Relaxed crystal structures

BaIrZn3 (Imma), relaxed in r2SCAN+rVV10:
{"group": "Imma", "cell": {"a": 6.636, "b": 9.515, "c": 7.005}, "sites": [["Ba", "4e", 0, 0.25, 0.4184], ["Ir", "4a", 0, 0, 0], ["Zn", "4e", 0, 0.25, 0.9286], ["Zn", "8g", 0.25, 0.5403, 0.25]]}

BaPd3Si (Imma), relaxed in r2SCAN+rVV10:
{"group": "Imma", "cell": {"a": 5.812, "b": 9.359, "c": 7.594}, "sites": [["Ba", "4e", 0, 0.25, 0.4362], ["Pd", "4e", 0, 0.25, 0.9072], ["Pd", "8g", 0.25, 0.5398, 0.25], ["Si", "4a", 0, 0, 0]]}

BaPd3Sb (Imma), relaxed in r2SCAN+rVV10:
{"group": "Imma", "cell": {"a": 5.724, "b": 9.49, "c": 8.684}, "sites": [["Ba", "4e", 0, 0.25, 0.4591], ["Pd", "4e", 0, 0.25, 0.8611], ["Pd", "8g", 0.25, 0.5235, 0.25], ["Sb", "4a", 0, 0, 0]]}

RbPdCd3 (Imma), relaxed in r2SCAN+rVV10:
{"group": "Imma", "cell": {"a": 7.102, "b": 10.397, "c": 7.633}, "sites": [["Rb", "4e", 0, 0.25, 0.4115], ["Pd", "4a", 0, 0, 0], ["Cd", "4e", 0, 0.25, 0.9262], ["Cd", "8g", 0.25, 0.5422, 0.25]]}

KRhCd3 (Imma), relaxed in r2SCAN+rVV10:
{"group": "Imma", "cell": {"a": 7.111, "b": 10.25, "c": 7.442}, "sites": [["K", "4e", 0, 0.25, 0.4176], ["Rh", "4a", 0, 0, 0], ["Cd", "4e", 0, 0.25, 0.9355], ["Cd", "8g", 0.25, 0.5353, 0.25]]}

BaRhZn3 (Imma), relaxed in r2SCAN+rVV10:
{"group": "Imma", "cell": {"a": 6.583, "b": 9.494, "c": 7.023}, "sites": [["Ba", "4e", 0, 0.25, 0.4178], ["Rh", "4a", 0, 0, 0], ["Zn", "4e", 0, 0.25, 0.9247], ["Zn", "8g", 0.25, 0.5435, 0.25]]}

BaIrAl3 (Imma), relaxed in r2SCAN+rVV10:
{"group": "Imma", "cell": {"a": 6.333, "b": 9.718, "c": 7.17}, "sites": [["Ba", "4e", 0, 0.25, 0.4026], ["Ir", "4a", 0, 0, 0], ["Al", "4e", 0, 0.25, 0.9159], ["Al", "8g", 0.25, 0.5525, 0.25]]}

SrNi3B (Imma), relaxed in r2SCAN+rVV10:
{"group": "Imma", "cell": {"a": 4.97, "b": 7.383, "c": 7.887}, "sites": [["Sr", "4e", 0, 0.25, 0.4226], ["Ni", "4a", 0, 0, 0], ["Ni", "8g", 0.25, 0.5825, 0.25], ["B", "4e", 0, 0.25, 0.871]]}

LaNi3B (Imma), relaxed in r2SCAN+rVV10:
{"group": "Imma", "cell": {"a": 4.895, "b": 7.068, "c": 8.189}, "sites": [["La", "4e", 0, 0.25, 0.4252], ["Ni", "4a", 0, 0, 0], ["Ni", "8g", 0.25, 0.5742, 0.25], ["B", "4e", 0, 0.25, 0.8694]]}

ThNi3B (Imma), relaxed in r2SCAN+rVV10:
{"group": "Imma", "cell": {"a": 4.836, "b": 6.916, "c": 8.253}, "sites": [["Th", "4e", 0, 0.25, 0.4322], ["Ni", "4a", 0, 0, 0], ["Ni", "8g", 0.25, 0.5655, 0.25], ["B", "4e", 0, 0.25, 0.8691]]}

LaNi4B (P6/mmm), relaxed in r2SCAN+rVV10:
{"group": "P6/mmm", "cell": {"a": 5.054, "c": 6.907}, "sites": [["La", "1a", 0, 0, 0], ["La", "1b", 0, 0, 0.5], ["Ni", "2c", "1/3", "2/3", 0], ["Ni", "6i", 0.5, 0, 0.2937], ["B", "2d", "1/3", "2/3", 0.5]]}

RbPdCd3 (R-3m), relaxed in r2SCAN+rVV10:
{"group": "R-3m", "cell": {"a": 7.32, "c": 18.055}, "sites": [["Rb", "6c", 0, 0, 0.2081], ["Pd", "3a", 0, 0, 0], ["Pd", "3b", 0, 0, 0.5], ["Cd", "18h", 0.1411, 0.8589, 0.6094]]}

RbPdCd3 (Imma), relaxed in r2SCAN:
{"group": "Imma", "cell": {"a": 7.224, "b": 10.47, "c": 7.629}, "sites": [["Rb", "4e", 0, 0.25, 0.417], ["Pd", "4a", 0, 0, 0], ["Cd", "4e", 0, 0.25, 0.9306], ["Cd", "8g", 0.25, 0.5387, 0.25]]}
